Relaxed structures from a DFT study of Ta(NMe2)5 adsorbed on hydroxylated α-Al2O3(0001), with 15.3 bridging OH per nm²

They can include metastable forms and reference structures, such as a clean host or a free molecule. Learned potentials proposed many of the starting structures, and made any amorphous part.

A slab (Al49C10H51N5O84Ta), relaxed in r2SCAN+rVV10 with the first 35 atoms held:
200
Lattice="12.5758 0 0 -6.2879 10.891 0 0 0 31" pbc="T T F"
Al 0.001 0 5
Al 8.085 1.556 5
Al 3.594 3.112 5
Al -0.897 4.668 5
Al 7.187 6.224 5
Al 2.696 7.78 5
Al -1.796 9.335 5
O 11.002 0.59 5.137
O 1.299 1.069 5.137
O 3.871 1.453 5.137
O 6.511 2.146 5.137
O 9.383 2.625 5.137
O -0.621 3.009 5.137
O 2.019 3.702 5.137
O 4.892 4.181 5.137
O 7.464 4.565 5.137
O -2.472 5.258 5.137
O 0.401 5.737 5.137
O 2.972 6.121 5.137
O 5.612 6.814 5.137
O -4.091 7.293 5.137
O -1.519 7.677 5.137
O 1.121 8.369 5.137
O 3.994 8.848 5.137
O 6.565 9.233 5.137
O -3.37 9.925 5.137
O -0.498 10.404 5.137
O 2.074 10.789 5.137
Al 5.391 1.038 6.002
Al 0.899 2.594 6.002
Al 8.984 4.149 6.002
Al 4.492 5.705 6.002
Al 0.001 7.261 6.002
Al -4.49 8.817 6.002
Al 3.594 10.373 6.002
Al 2.696 0.519 6.28
Al 10.78 2.075 6.28
Al 6.289 3.631 6.28
Al 1.797 5.187 6.28
Al -2.694 6.743 6.28
Al 5.39 8.299 6.281
Al 0.899 9.854 6.28
O 4.276 0.065 7.28
O 6.789 0.559 7.278
O 9.598 0.933 7.279
O -0.216 1.621 7.281
O 2.297 2.115 7.277
O 5.107 2.489 7.278
O 7.868 3.177 7.281
O 10.382 3.671 7.278
O 0.615 4.045 7.278
O 3.376 4.734 7.279
O 5.891 5.227 7.278
O 8.7 5.601 7.279
O -1.114 6.289 7.28
O 1.399 6.783 7.278
O 4.208 7.156 7.279
O 6.969 7.845 7.281
O -3.093 8.338 7.278
O -0.283 8.713 7.278
O 2.478 9.401 7.28
O 4.992 9.894 7.278
O -4.775 10.268 7.279
Al 3.595 3.111 8.149
Al -0.896 4.666 8.15
Al -1.795 9.333 8.15
Al 8.086 1.555 8.151
Al 7.188 6.222 8.151
Al 2.696 7.779 8.15
Al -6.286 10.889 8.152
Al 5.387 1.038 8.611
Al 0.896 2.593 8.611
Al 8.981 4.15 8.611
Al 4.488 5.706 8.61
Al -0.003 7.262 8.611
Al -4.494 8.818 8.612
Al 3.591 10.374 8.611
O 8.361 0.121 9.465
O 11.186 0.477 9.468
O 1.112 0.964 9.467
O 3.867 1.676 9.461
O 6.695 2.033 9.468
O 9.197 2.52 9.465
O -0.621 3.233 9.461
O 2.202 3.59 9.466
O 4.704 4.077 9.462
O 7.462 4.788 9.463
O -2.289 5.146 9.469
O 0.214 5.632 9.466
O 2.97 6.345 9.464
O 5.794 6.7 9.471
O 8.297 7.188 9.466
O -1.52 7.9 9.461
O 1.304 8.258 9.468
O 3.806 8.745 9.465
O 6.563 9.455 9.466
O -3.187 9.814 9.467
O -0.683 10.301 9.467
Al 2.696 0.517 10.388
Al 10.783 2.073 10.384
Al 6.287 3.628 10.385
Al 1.797 5.185 10.387
Al -2.694 6.742 10.387
Al 5.387 8.296 10.388
Al 0.9 9.854 10.388
Al 12.554 0.019 10.724
Al 8.065 1.577 10.723
Al 3.57 3.13 10.716
Al -0.919 4.688 10.72
Al 7.163 6.241 10.723
Al 2.669 7.8 10.72
Al -1.816 9.357 10.72
O 6.942 0.446 11.616
O 9.606 1.1 11.57
O -0.421 1.541 11.628
O 2.447 1.999 11.61
O 5.109 2.658 11.56
O 7.666 3.1 11.626
O -2.041 3.551 11.601
H 8.416 3.72 11.638
O 0.621 4.211 11.569
O 3.173 4.653 11.624
O 6.041 5.106 11.609
H 3.926 5.269 11.64
O 8.703 5.772 11.574
O -1.32 6.21 11.627
O 1.548 6.666 11.611
H -0.567 6.825 11.65
O 4.208 7.328 11.572
O 6.761 7.764 11.63
O -2.942 8.225 11.599
H 7.511 8.384 11.635
O -0.276 8.881 11.569
O 2.272 9.322 11.629
O 5.141 9.778 11.613
H 3.026 9.935 11.649
O -4.769 10.432 11.571
O -2.219 10.877 11.629
H 4.819 0.603 11.653
H 0.332 2.155 11.651
H 7.344 0.154 12.438
H 2.845 1.716 12.436
H -1.647 3.262 12.427
H 6.431 4.816 12.438
H 1.946 6.386 12.439
H -2.563 7.944 12.435
H 5.538 9.497 12.441
H 9.778 1.357 12.476
H 5.261 2.931 12.464
H 0.785 4.472 12.475
H 8.847 6.05 12.48
H 4.347 7.622 12.472
H -0.114 9.142 12.474
H -4.603 10.695 12.476
H -4.347 8.174 13.791
H 6.435 2.25 13.858
H 9.127 3.989 13.912
H -2.15 5.191 13.947
H 4.243 5.32 13.94
H 5.531 6.532 13.91
H 5.293 3.465 14.498
C 9.893 4.436 14.547
C 4.765 6.079 14.542
H -3.19 7.025 14.503
C -3.951 7.769 14.733
H 8.473 1.848 14.826
C 6.035 2.715 14.771
H -1.94 3.655 14.793
H 4.015 6.848 14.795
H 6.195 8.65 14.8
H 5.523 1.922 15.338
H -3.462 8.603 15.26
N 7.111 3.308 15.547
N 7.557 7.195 15.533
N 9.309 4.994 15.745
N 5.356 5.514 15.735
C 8.101 2.268 15.775
C 6.571 8.241 15.752
H 3.79 4.104 16.021
H -1.694 6.396 16.035
Ta 7.332 5.254 16.153
H 7.652 1.434 16.334
H 8.952 2.646 16.338
H 5.722 7.873 16.324
H 7.026 9.081 16.297
C 4.339 4.891 16.56
C -2.247 5.61 16.572
H -1.505 4.862 16.891
H 3.595 5.635 16.883
H 4.781 4.441 17.451
H -2.686 6.059 17.464
N 7.327 5.259 18.125
H 7.842 3.231 18.312
H 6.809 7.286 18.301
C 7.62 4.095 18.937
C 7.026 6.425 18.93
H 6.768 3.84 19.582
H 8.485 4.279 19.589
H 6.154 6.241 19.574
H 7.871 6.683 19.584

A slab (Al49C10H51N5O84Ta), relaxed in r2SCAN+rVV10 with the first 35 atoms held:
200
Lattice="12.5758 0 0 -6.2879 10.891 0 0 0 31" pbc="T T F"
Al 0.001 0 5
Al 8.085 1.556 5
Al 3.594 3.112 5
Al -0.897 4.668 5
Al 7.187 6.224 5
Al 2.696 7.78 5
Al -1.796 9.335 5
O 11.002 0.59 5.137
O 1.299 1.069 5.137
O 3.871 1.453 5.137
O 6.511 2.146 5.137
O 9.383 2.625 5.137
O -0.621 3.009 5.137
O 2.019 3.702 5.137
O 4.892 4.181 5.137
O 7.464 4.565 5.137
O -2.472 5.258 5.137
O 0.401 5.737 5.137
O 2.972 6.121 5.137
O 5.612 6.814 5.137
O -4.091 7.293 5.137
O -1.519 7.677 5.137
O 1.121 8.369 5.137
O 3.994 8.848 5.137
O 6.565 9.233 5.137
O -3.37 9.925 5.137
O -0.498 10.404 5.137
O 2.074 10.789 5.137
Al 5.391 1.038 6.002
Al 0.899 2.594 6.002
Al 8.984 4.149 6.002
Al 4.492 5.705 6.002
Al 0.001 7.261 6.002
Al -4.49 8.817 6.002
Al 3.594 10.373 6.002
Al 2.696 0.519 6.281
Al 10.78 2.075 6.281
Al 6.289 3.631 6.281
Al 1.797 5.187 6.281
Al -2.694 6.743 6.281
Al 5.39 8.299 6.281
Al 0.899 9.854 6.281
O 4.276 0.065 7.281
O 6.789 0.559 7.278
O 9.598 0.933 7.279
O -0.216 1.621 7.281
O 2.297 2.115 7.278
O 5.107 2.489 7.278
O 7.868 3.177 7.28
O 10.382 3.671 7.278
O 0.615 4.045 7.279
O 3.377 4.733 7.281
O 5.89 5.227 7.278
O 8.699 5.601 7.279
O -1.115 6.289 7.281
O 1.399 6.782 7.278
O 4.208 7.156 7.279
O 6.97 7.845 7.28
O -3.092 8.338 7.278
O -0.283 8.712 7.28
O 2.479 9.4 7.28
O 4.992 9.894 7.278
O -4.775 10.268 7.279
Al 8.086 1.554 8.15
Al 3.595 3.11 8.15
Al -0.897 4.666 8.151
Al 7.187 6.223 8.15
Al 2.696 7.778 8.151
Al -1.795 9.333 8.152
Al -6.287 10.89 8.151
Al 5.388 1.037 8.611
Al 0.896 2.594 8.611
Al 8.979 4.15 8.611
Al 4.489 5.706 8.612
Al -0.002 7.261 8.612
Al -4.494 8.818 8.611
Al 3.591 10.373 8.612
O 8.359 0.12 9.462
O 11.187 0.477 9.468
O 1.113 0.963 9.465
O 3.87 1.677 9.46
O 6.694 2.034 9.468
O 9.196 2.52 9.463
O -0.623 3.232 9.463
O 2.202 3.59 9.47
O 4.705 4.076 9.467
O 7.461 4.788 9.464
O -2.291 5.145 9.47
O 0.212 5.631 9.466
O 2.971 6.344 9.463
O 5.795 6.702 9.468
O 8.297 7.189 9.465
O -1.521 7.899 9.466
O 1.305 8.258 9.468
O 3.808 8.744 9.467
O 6.564 9.456 9.465
O -3.186 9.812 9.469
O -0.684 10.298 9.467
Al 2.698 0.517 10.384
Al 10.779 2.072 10.385
Al 6.289 3.629 10.388
Al 1.797 5.186 10.389
Al -2.697 6.74 10.388
Al 5.391 8.298 10.389
Al 0.9 9.852 10.388
Al 12.557 0.02 10.723
Al 8.062 1.574 10.72
Al 3.573 3.132 10.72
Al -0.921 4.685 10.722
Al 7.161 6.244 10.72
Al 2.675 7.8 10.722
Al -1.818 9.354 10.725
O 6.939 0.443 11.611
O 9.603 1.099 11.56
O -0.417 1.544 11.626
O 2.451 1.994 11.6
H 0.333 2.164 11.637
O 5.113 2.655 11.57
O 7.665 3.098 11.626
O -2.045 3.551 11.607
H 8.418 3.713 11.639
O 0.617 4.216 11.575
O 3.17 4.652 11.63
O 6.04 5.11 11.612
O 8.701 5.773 11.57
O -1.322 6.208 11.629
O 1.548 6.668 11.601
H -0.57 6.826 11.636
O 4.215 7.324 11.569
O 6.763 7.766 11.629
O -2.943 8.222 11.613
O -0.277 8.876 11.572
O 2.272 9.32 11.63
O 5.145 9.781 11.616
O -4.766 10.435 11.57
O -2.218 10.876 11.629
H 4.823 0.599 11.651
H 3.923 5.268 11.654
H 7.517 8.38 11.65
H 3.024 9.937 11.654
H 7.335 0.16 12.438
H 2.846 1.703 12.425
H -1.663 3.263 12.441
H 6.439 4.829 12.439
H 1.924 6.391 12.44
H -2.547 7.938 12.441
H 5.546 9.489 12.438
H 9.765 1.357 12.468
H 5.275 2.917 12.476
H 0.761 4.496 12.48
H 8.841 6.063 12.471
H 4.379 7.583 12.476
H -0.11 9.137 12.477
H -4.596 10.695 12.475
H 11.038 0.769 13.907
H 0.959 2.369 13.93
H 2.283 3.544 13.868
H 8.841 3.951 13.896
H -2.413 5.125 13.946
H 0.088 6.671 13.881
H 9.851 1.97 14.484
C 1.758 2.826 14.518
C 9.371 4.667 14.543
H 1.292 5.511 14.484
C 10.568 1.211 14.799
H 2.492 2.04 14.772
H 8.637 5.448 14.816
C 0.563 6.263 14.785
H 0.408 0.305 15.105
H -1.847 7.171 15.133
H 10.012 0.405 15.303
H 1.107 7.091 15.266
N -1.004 1.788 15.671
N 1.23 3.449 15.709
N 9.915 4.033 15.72
N -0.425 5.689 15.677
H 8.289 2.676 15.909
H 2.857 4.806 15.891
C -0.043 0.749 16.006
C -1.381 6.727 16.026
Ta -0.713 3.738 16.22
C 8.866 3.406 16.498
C 2.289 4.068 16.479
H 5.748 10.823 16.548
H 0.759 1.141 16.632
H -0.877 7.545 16.561
H -2.174 6.334 16.663
H 3.01 3.312 16.825
H 8.151 4.159 16.863
H 9.276 2.884 17.364
H 1.89 4.58 17.357
N -0.705 3.734 18.198
H 11.446 1.685 18.39
H -0.275 5.781 18.398
C -0.94 2.557 19.014
C -0.464 4.906 19.019
H -0.073 2.342 19.654
H 10.769 2.703 19.674
H 0.407 4.754 19.672
H -1.326 5.119 19.665

A slab (Al49C10H51N5O84Ta), relaxed in r2SCAN+rVV10 with the first 35 atoms held:
200
Lattice="12.5758 0 0 -6.2879 10.891 0 0 0 31" pbc="T T F"
Al 0.001 0 5
Al 8.085 1.556 5
Al 3.594 3.112 5
Al -0.897 4.668 5
Al 7.187 6.224 5
Al 2.696 7.78 5
Al -1.796 9.335 5
O 11.002 0.59 5.137
O 1.299 1.069 5.137
O 3.871 1.453 5.137
O 6.511 2.146 5.137
O 9.383 2.625 5.137
O -0.621 3.009 5.137
O 2.019 3.702 5.137
O 4.892 4.181 5.137
O 7.464 4.565 5.137
O -2.472 5.258 5.137
O 0.401 5.737 5.137
O 2.972 6.121 5.137
O 5.612 6.814 5.137
O -4.091 7.293 5.137
O -1.519 7.677 5.137
O 1.121 8.369 5.137
O 3.994 8.848 5.137
O 6.565 9.233 5.137
O -3.37 9.925 5.137
O -0.498 10.404 5.137
O 2.074 10.789 5.137
Al 5.391 1.038 6.002
Al 0.899 2.594 6.002
Al 8.984 4.149 6.002
Al 4.492 5.705 6.002
Al 0.001 7.261 6.002
Al -4.49 8.817 6.002
Al 3.594 10.373 6.002
Al 2.696 0.519 6.281
Al 10.78 2.075 6.281
Al 6.289 3.631 6.281
Al 1.797 5.187 6.281
Al -2.694 6.742 6.281
Al 5.39 8.298 6.281
Al 0.899 9.854 6.281
O 4.275 0.065 7.281
O 6.789 0.559 7.278
O 9.597 0.933 7.279
O -0.216 1.622 7.28
O 2.297 2.116 7.278
O 5.107 2.489 7.279
O 7.868 3.177 7.281
O 10.382 3.671 7.278
O 0.615 4.045 7.279
O 3.376 4.733 7.281
O 5.89 5.227 7.279
O 8.699 5.601 7.279
O -1.114 6.289 7.28
O 1.399 6.783 7.279
O 4.208 7.156 7.28
O 6.97 7.845 7.281
O -3.093 8.338 7.278
O -0.283 8.712 7.279
O 2.478 9.4 7.281
O 4.992 9.893 7.278
O -4.775 10.268 7.279
Al 0.001 -0.001 8.149
Al -1.795 9.333 8.149
Al 8.086 1.554 8.152
Al 3.594 3.11 8.151
Al -0.897 4.667 8.15
Al 7.187 6.222 8.152
Al 2.696 7.778 8.152
Al 5.387 1.038 8.611
Al 0.896 2.595 8.612
Al 8.98 4.15 8.611
Al 4.488 5.706 8.613
Al -0.002 7.262 8.611
Al -4.494 8.817 8.611
Al 3.59 10.373 8.612
O 8.361 0.12 9.466
O 11.185 0.478 9.464
O 1.112 0.964 9.465
O 3.867 1.677 9.461
O 6.696 2.033 9.467
O 9.197 2.52 9.466
O -0.624 3.233 9.463
O 2.202 3.59 9.471
O 4.704 4.077 9.466
O 7.462 4.789 9.464
O -2.289 5.147 9.466
O 0.213 5.633 9.466
O 2.97 6.343 9.467
O 5.795 6.701 9.47
O 8.297 7.188 9.466
O -1.521 7.9 9.462
O 1.304 8.257 9.47
O 3.806 8.742 9.466
O 6.564 9.455 9.464
O -3.188 9.813 9.469
O -0.683 10.299 9.465
Al 2.695 0.519 10.386
Al 10.78 2.073 10.387
Al 6.29 3.63 10.385
Al 1.796 5.185 10.389
Al -2.695 6.741 10.385
Al 5.389 8.296 10.389
Al 0.9 9.852 10.389
Al 12.554 0.016 10.717
Al 8.062 1.576 10.723
Al 3.572 3.131 10.723
Al -0.921 4.689 10.721
Al 7.163 6.244 10.725
Al 2.672 7.799 10.725
Al -1.818 9.354 10.718
O 6.938 0.444 11.613
H 4.83 0.608 11.629
O 9.604 1.101 11.572
O -0.421 1.538 11.619
O 2.447 1.998 11.613
H 0.332 2.153 11.637
O 5.118 2.652 11.557
O 7.662 3.098 11.629
O -2.05 3.558 11.604
H 8.415 3.713 11.649
O 0.619 4.214 11.566
O 3.17 4.65 11.635
O 6.038 5.111 11.611
O 8.704 5.768 11.57
O -1.323 6.209 11.629
O 1.548 6.666 11.613
O 4.213 7.323 11.573
O 6.762 7.766 11.633
O -2.943 8.221 11.604
O -0.279 8.879 11.569
O 2.271 9.321 11.63
O 5.134 9.78 11.599
O -4.77 10.438 11.575
O -2.212 10.884 11.616
H 3.924 5.265 11.657
H -0.569 6.824 11.651
H 7.514 8.383 11.655
H 3.026 9.934 11.65
H 7.334 0.156 12.439
H 2.845 1.714 12.44
H 6.427 4.823 12.44
H 1.941 6.381 12.441
H -2.549 7.929 12.43
H 5.514 9.51 12.438
H 9.767 1.368 12.476
H 5.297 2.887 12.466
H -1.681 3.301 12.452
H 0.774 4.479 12.473
H 8.872 6.03 12.475
H 4.382 7.586 12.477
H -0.109 9.124 12.478
H -4.622 10.718 12.479
H -2.302 9.787 13.711
H -0.19 2.578 13.758
H 3.796 3.256 14.039
H 4.282 1.551 14.221
H 1.454 3.045 14.176
H 6.329 9.122 14.22
H -3.906 9.309 14.262
H 5.884 10.846 14.322
C 0.45 2.921 14.583
C -2.88 9.476 14.592
C 4.148 2.494 14.754
H 0.075 3.905 14.912
H -2.472 8.514 14.947
C 6.016 9.932 14.903
H 5.135 2.827 15.115
H -0.761 10.853 15.244
H 5.038 9.633 15.313
H 10.943 1.571 15.397
N -2.817 10.482 15.633
N 0.438 1.965 15.669
N 3.21 2.336 15.843
H 2.61 4.372 15.76
H 7.582 8.078 15.918
N -5.576 10.121 15.945
C -1.445 10.625 16.078
C -0.91 1.84 16.185
Ta 1.972 0.788 16.31
C 2.97 3.621 16.479
H -1.091 9.691 16.537
H -1.247 2.795 16.615
C 7.258 8.86 16.62
H 4.94 0.534 16.812
H 3.898 4.013 16.919
H 11.608 1.077 16.961
H 6.348 8.493 17.116
H 2.227 3.532 17.273
H -4.539 8.974 17.377
N 2.019 0.821 18.295
H 3.909 1.727 18.437
H -6.15 10.812 18.554
C 0.946 0.345 19.148
C 3.131 1.321 19.082
H 3.572 0.523 19.696
H 0.535 1.159 19.761
H 2.802 2.118 19.763
H -4.98 10.457 19.834

A slab (Al49C10H51N5O84Ta), relaxed in r2SCAN+rVV10 with the first 35 atoms held:
200
Lattice="12.5758 0 0 -6.2879 10.891 0 0 0 31" pbc="T T F"
Al 0.001 0 5
Al 8.085 1.556 5
Al 3.594 3.112 5
Al -0.897 4.668 5
Al 7.187 6.224 5
Al 2.696 7.78 5
Al -1.796 9.335 5
O 11.002 0.59 5.137
O 1.299 1.069 5.137
O 3.871 1.453 5.137
O 6.511 2.146 5.137
O 9.383 2.625 5.137
O -0.621 3.009 5.137
O 2.019 3.702 5.137
O 4.892 4.181 5.137
O 7.464 4.565 5.137
O -2.472 5.258 5.137
O 0.401 5.737 5.137
O 2.972 6.121 5.137
O 5.612 6.814 5.137
O -4.091 7.293 5.137
O -1.519 7.677 5.137
O 1.121 8.369 5.137
O 3.994 8.848 5.137
O 6.565 9.233 5.137
O -3.37 9.925 5.137
O -0.498 10.404 5.137
O 2.074 10.789 5.137
Al 5.391 1.038 6.002
Al 0.899 2.594 6.002
Al 8.984 4.149 6.002
Al 4.492 5.705 6.002
Al 0.001 7.261 6.002
Al -4.49 8.817 6.002
Al 3.594 10.373 6.002
Al 2.696 0.519 6.281
Al 10.78 2.075 6.281
Al 6.289 3.631 6.281
Al 1.797 5.187 6.281
Al -2.694 6.743 6.281
Al 5.39 8.299 6.281
Al 0.899 9.854 6.281
O 4.276 0.066 7.281
O 6.789 0.56 7.278
O 9.598 0.933 7.279
O -0.216 1.621 7.281
O 2.298 2.115 7.278
O 5.107 2.489 7.279
O 7.869 3.178 7.281
O 10.382 3.671 7.278
O 0.616 4.045 7.278
O 3.377 4.733 7.28
O 5.891 5.227 7.278
O 8.7 5.601 7.279
O -1.114 6.289 7.281
O 1.399 6.783 7.278
O 4.208 7.157 7.279
O 6.97 7.845 7.281
O -3.092 8.339 7.278
O -0.283 8.713 7.279
O 2.478 9.401 7.28
O 4.993 9.895 7.278
O -4.775 10.268 7.279
Al 0.002 -0.001 8.152
Al 8.086 1.555 8.151
Al 3.595 3.111 8.151
Al -0.896 4.666 8.151
Al 7.188 6.223 8.151
Al 2.696 7.779 8.15
Al -1.795 9.334 8.15
Al 5.388 1.039 8.612
Al 0.897 2.594 8.612
Al 8.981 4.151 8.611
Al 4.489 5.706 8.611
Al -0.002 7.263 8.611
Al -4.493 8.818 8.612
Al 3.591 10.375 8.611
O 8.361 0.122 9.465
O 11.187 0.478 9.469
O 1.113 0.965 9.468
O 3.868 1.677 9.463
O 6.696 2.034 9.469
O 9.198 2.52 9.465
O -0.621 3.233 9.462
O 2.203 3.59 9.469
O 4.705 4.077 9.464
O 7.462 4.789 9.464
O -2.289 5.147 9.469
O 0.215 5.633 9.466
O 2.97 6.345 9.464
O 5.794 6.701 9.47
O 8.297 7.188 9.465
O -1.52 7.901 9.461
O 1.304 8.259 9.468
O 3.806 8.746 9.464
O 6.564 9.456 9.466
O -3.186 9.815 9.467
O -0.683 10.301 9.467
Al 2.697 0.518 10.389
Al 10.783 2.074 10.385
Al 6.289 3.629 10.386
Al 1.798 5.186 10.389
Al -2.694 6.743 10.387
Al 5.388 8.297 10.387
Al 0.9 9.855 10.389
Al 12.555 0.021 10.725
Al 8.066 1.577 10.723
Al 3.572 3.131 10.722
Al -0.918 4.689 10.721
Al 7.164 6.242 10.721
Al 2.67 7.801 10.719
Al -1.816 9.358 10.72
O 6.942 0.447 11.616
O 9.607 1.101 11.57
O -0.421 1.542 11.629
O 2.448 2 11.612
O 5.113 2.656 11.564
O 7.669 3.102 11.625
O -2.041 3.553 11.603
H 8.419 3.721 11.638
O 0.622 4.212 11.57
O 3.174 4.655 11.627
O 6.041 5.109 11.608
H 3.926 5.271 11.641
O 8.703 5.773 11.574
O -1.319 6.212 11.627
O 1.549 6.667 11.612
H -0.567 6.828 11.65
O 4.21 7.331 11.569
O 6.764 7.766 11.628
O -2.943 8.226 11.597
H 7.516 8.383 11.633
O -0.276 8.881 11.569
O 2.273 9.322 11.629
O 5.142 9.779 11.613
O -4.768 10.434 11.572
O -2.219 10.877 11.63
H 4.821 0.603 11.654
H 0.332 2.157 11.652
H 3.026 9.937 11.65
H 7.341 0.156 12.44
H 2.844 1.717 12.439
H -1.646 3.263 12.429
H 6.423 4.821 12.441
H 1.949 6.386 12.439
H -2.572 7.951 12.438
H 5.539 9.496 12.441
H 9.778 1.359 12.476
H 5.277 2.914 12.471
H 0.785 4.473 12.476
H 8.849 6.049 12.479
H 4.345 7.628 12.469
H -0.113 9.14 12.475
H -4.603 10.698 12.477
H -4.405 8.357 13.838
H 6.64 2.436 13.933
H -2.153 5.245 13.87
H 4.381 5.556 13.897
H 5.685 6.751 13.921
H 9.115 4.054 13.953
H 5.431 3.618 14.499
C 9.903 4.537 14.534
C 4.9 6.293 14.528
H -3.188 7.227 14.467
C 6.162 2.876 14.822
H -1.93 3.767 14.81
H 4.154 7.067 14.785
C -3.932 7.971 14.752
H 6.214 8.837 15.06
H 8.593 2.013 15.155
H -3.406 8.815 15.226
H 5.62 2.065 15.335
N 7.659 7.392 15.643
N 7.154 3.482 15.69
N 9.358 5.179 15.708
N 5.455 5.692 15.717
H 3.862 4.301 15.93
H -1.607 6.556 15.871
C 8.129 2.465 16.046
C 6.68 8.417 15.966
Ta 7.409 5.444 16.214
C 4.419 5.057 16.506
C -2.171 5.826 16.473
H 7.164 9.254 16.49
H 7.643 1.647 16.599
H 5.889 8.021 16.603
H 8.921 2.88 16.669
H -1.445 5.086 16.841
H 3.686 5.8 16.854
H -2.583 6.353 17.335
H 4.84 4.562 17.383
N 7.419 5.472 18.192
H 7.048 3.416 18.419
H 7.793 7.533 18.355
C 7.219 4.303 19.028
C 7.631 6.664 18.992
H 8.508 6.548 19.644
H 6.765 6.864 19.638
H 8.094 4.121 19.668
H 6.351 4.437 19.689
